Relaxed surfaces of Zr5RuSb2 (I4/mcm)

Miller indices refer to the conventional cell with roughly a = 11.0 Å, c = 5.6 Å. A slab's termination, or an adsorbate's site, needn't be the most stable one. Unless it was free, the lattice is the bulk crystal's, which may come from another functional.

A (100) slab (4 Ru, 8 Sb and 20 Zr atoms), relaxed in PBEsol:
32
Lattice="5.5106 0 0 0 11.0254 0 0 0 25.0672" pbc="T T F"
Zr 0 0.885 7.741
Zr 2.755 10.141 7.741
Sb 0 3.689 7.941
Sb 2.755 7.336 7.941
Zr 2.755 2.334 8.951
Zr 0 8.691 8.951
Ru 1.378 0 9.622
Ru 4.133 0 9.622
Zr 1.378 5.513 9.733
Zr 4.133 5.513 9.733
Zr 0 2.291 10.674
Zr 2.755 8.735 10.674
Sb 2.755 3.722 11.537
Sb 0 7.304 11.537
Zr 2.755 0.793 12.088
Zr 0 10.232 12.088
Zr 0 4.72 12.979
Zr 2.755 6.306 12.979
Sb 0 1.791 13.53
Sb 2.755 9.234 13.53
Zr 2.755 3.222 14.393
Zr 0 7.804 14.393
Zr 1.378 0 15.334
Zr 4.133 0 15.334
Ru 1.378 5.513 15.445
Ru 4.133 5.513 15.445
Zr 0 3.179 16.116
Zr 2.755 7.847 16.116
Sb 2.755 1.824 17.126
Sb 0 9.202 17.126
Zr 2.755 4.628 17.326
Zr 0 6.397 17.326

A (110) slab (4 Ru, 8 Sb and 20 Zr atoms), relaxed in PBEsol with the first 13 atoms held:
32
Lattice="5.5106 0 0 2.7553 7.7961 0 0 0 28.881" pbc="T T F"
Zr 5.511 1.034 11.874
Zr 5.511 6.762 11.874
Sb 2.755 1.357 13.585
Zr 1.378 3.898 13.585
Zr 4.133 3.898 13.585
Sb 2.755 6.439 13.585
Zr 5.511 1.034 15.296
Zr 5.511 6.762 15.296
Sb 5.511 3.898 16.126
Zr 2.755 2.187 16.449
Zr 2.755 5.609 16.449
Ru 1.378 0 17.483
Ru 4.133 0 17.483
Zr 2.755 1.01 7.616
Zr 2.755 6.786 7.616
Sb 2.755 3.898 8.085
Zr 5.511 2.194 8.821
Zr 5.511 5.602 8.821
Ru 1.378 0 9.45
Ru 4.133 0 9.45
Zr 2.755 2.246 10.721
Zr 2.755 5.55 10.721
Sb 5.511 3.898 11.106
Zr 5.511 2.15 18.512
Zr 5.511 5.646 18.512
Sb 2.755 3.898 18.781
Zr 2.755 1.071 19.822
Zr 2.755 6.725 19.822
Zr 4.144 3.898 21.231
Zr 6.877 3.898 21.231
Sb 5.511 1.367 21.386
Sb 5.511 6.43 21.386

A (310) slab (6 Ru, 12 Sb and 30 Zr atoms), relaxed in PBEsol with the first 23 atoms held:
48
Lattice="5.5106 0 0 2.7553 17.4327 0 0 0 27.2708" pbc="T T F"
Zr 5.511 6.92 11.448
Zr 5.511 15.849 11.873
Zr 2.755 8.467 11.963
Zr 1.378 1.743 12.123
Zr 4.133 1.743 12.123
Zr 5.511 12.453 12.282
Zr 2.755 5.071 12.372
Zr 2.755 13.999 12.798
Sb 2.755 11.067 13.337
Sb 2.755 16.903 13.259
Zr 5.511 9.391 13.813
Zr 5.511 4.555 13.919
Ru 1.378 6.973 13.866
Ru 4.133 6.973 13.866
Sb 2.755 2.88 14.395
Sb 5.511 14.475 14.473
Zr 5.511 17.379 14.934
Zr 2.755 8.876 15.36
Zr 5.511 1.494 15.45
Zr 4.133 12.203 15.609
Zr 6.888 12.203 15.609
Zr 2.755 5.48 15.769
Zr 2.755 15.53 15.859
Sb 2.755 10.954 7.379
Zr 2.755 13.641 8.243
Zr 5.511 15.382 8.7
Zr 1.416 8.791 8.78
Zr 4.095 8.791 8.78
Zr 5.511 11.896 8.828
Sb 2.755 0.604 9.791
Sb 2.755 6.432 9.786
Ru 4.129 14.061 10.293
Ru 6.892 14.061 10.293
Zr 2.755 16.461 10.319
Zr 2.755 11.381 10.42
Sb 5.511 4.055 11.029
Sb 5.511 9.877 10.963
Zr 5.511 7.051 16.085
Sb 5.511 9.843 16.74
Sb 5.511 4.244 17.018
Zr 2.755 2.461 17.229
Zr 5.511 14.851 17.408
Ru 4.149 17.174 17.464
Ru 6.872 17.174 17.464
Sb 2.755 13.303 17.958
Zr 5.511 1.736 18.518
Zr 2.755 15.908 19.124
Zr 2.755 0.469 19.472

A (210) slab (10 Ru, 20 Sb and 50 Zr atoms), relaxed in PBEsol with the first 45 atoms held:
80
Lattice="5.5106 0 0 0 24.6536 0 0 0 30.5317" pbc="T T F"
Sb 0 4.876 12.431
Zr 2.755 20.441 12.441
Zr 2.755 23.86 12.516
Zr 2.755 12.391 12.945
Zr 1.378 2.465 13.234
Zr 4.133 2.465 13.234
Sb 0 10.665 13.179
Ru 1.378 14.792 13.234
Ru 4.133 14.792 13.234
Zr 0 21.899 13.17
Zr 0 7.685 13.298
Sb 0 18.919 13.289
Zr 2.755 17.194 13.523
Sb 0 0.055 14.038
Zr 2.755 5.724 13.952
Zr 2.755 9.144 14.027
Zr 0 13.045 14.906
Sb 2.755 22.133 14.896
Zr 0 16.464 14.982
Zr 0 4.995 15.41
Sb 2.755 3.269 15.645
Zr 2.755 14.503 15.636
Ru 1.378 7.396 15.7
Ru 4.133 7.396 15.7
Zr 1.378 19.723 15.7
Zr 4.133 19.723 15.7
Zr 2.755 0.289 15.763
Sb 2.755 11.523 15.755
Zr 0 9.798 15.989
Zr 0 22.981 16.417
Zr 0 1.748 16.493
Sb 2.755 17.313 16.503
Zr 2.755 5.648 17.372
Zr 2.755 9.068 17.447
Sb 0 14.737 17.361
Zr 2.755 22.252 17.876
Zr 0 7.107 18.101
Sb 0 20.526 18.11
Ru 1.378 0 18.165
Ru 4.133 0 18.165
Sb 0 4.127 18.22
Zr 1.378 12.327 18.165
Zr 4.133 12.327 18.165
Zr 0 17.547 18.229
Zr 2.755 2.401 18.454
Sb 0 19.665 7.368
Zr 1.344 17.331 8.448
Zr 4.166 17.331 8.448
Zr 0 22.192 8.618
Zr 2.755 20.378 8.956
Sb 0 14.865 9.093
Zr 2.755 23.849 9.318
Sb 2.755 12.254 9.968
Zr 0 19.632 10.442
Zr 2.755 15.042 10.733
Ru 1.374 22.309 10.701
Ru 4.136 22.309 10.701
Sb 2.755 1.668 10.765
Sb 2.755 18.059 10.776
Zr 1.413 9.874 10.879
Zr 4.098 9.874 10.879
Zr 0 0.039 11.078
Zr 0 13.043 11.359
Sb 2.755 7.418 11.594
Zr 0 16.499 11.593
Zr 2.755 15.584 18.826
Sb 0 9.835 18.957
Zr 2.755 19.117 18.975
Zr 0 1.528 19.737
Zr 0 22.88 19.736
Zr 0 14.696 20.306
Zr 2.755 24.468 20.346
Sb 2.755 13.106 20.636
Ru 1.364 17 20.644
Ru 4.146 17 20.644
Zr 0 19.752 20.871
Sb 2.755 21.576 20.931
Zr 2.755 18.841 21.984
Zr 2.755 15.536 22.133
Zr 0 17.434 22.741

A (110) slab (8 Ru, 16 Sb and 40 Zr atoms), relaxed in PBEsol:
64
Lattice="5.5106 0 0 0 15.5923 0 0 0 30.5923" pbc="T T F"
Sb 0 1.297 7.442
Sb 0 6.499 7.442
Zr 1.329 3.898 7.666
Zr 4.181 3.898 7.666
Zr 2.755 1.105 9.076
Zr 2.755 6.692 9.076
Zr 0 8.754 9.288
Zr 0 14.634 9.288
Sb 0 11.694 9.839
Sb 2.755 3.898 10.12
Zr 0 2.246 10.366
Zr 0 5.55 10.366
Zr 2.755 9.907 10.57
Zr 2.755 13.482 10.57
Ru 1.383 0.031 11.159
Ru 4.128 0.031 11.159
Ru 1.383 7.765 11.159
Ru 4.128 7.765 11.159
Zr 0 10.007 12.421
Zr 0 13.382 12.421
Zr 2.755 2.096 12.454
Zr 2.755 5.7 12.454
Sb 0 3.898 12.758
Sb 2.755 11.694 12.82
Zr 0 1.017 13.587
Zr 0 6.779 13.587
Zr 2.755 8.845 13.621
Zr 2.755 14.544 13.621
Sb 2.755 1.354 15.325
Zr 1.379 3.898 15.274
Zr 4.131 3.898 15.274
Sb 2.755 6.442 15.325
Sb 0 9.15 15.267
Zr 1.376 11.694 15.318
Zr 4.135 11.694 15.318
Sb 0 14.238 15.267
Zr 0 1.048 16.972
Zr 0 6.748 16.972
Zr 2.755 8.813 17.006
Zr 2.755 14.575 17.006
Sb 0 3.898 17.773
Sb 2.755 11.694 17.834
Zr 0 9.892 18.139
Zr 0 13.496 18.139
Zr 2.755 2.211 18.172
Zr 2.755 5.585 18.172
Ru 1.372 7.828 19.433
Ru 4.138 7.828 19.433
Ru 1.372 15.561 19.433
Ru 4.138 15.561 19.433
Zr 0 2.111 20.022
Zr 0 5.685 20.022
Zr 2.755 10.042 20.226
Zr 2.755 13.347 20.226
Sb 0 11.694 20.472
Sb 2.755 3.898 20.753
Zr 2.755 0.958 21.305
Zr 2.755 6.838 21.305
Zr 0 8.901 21.516
Zr 0 14.488 21.516
Zr 1.426 11.694 22.927
Zr 4.085 11.694 22.927
Sb 2.755 9.094 23.151
Sb 2.755 14.295 23.151
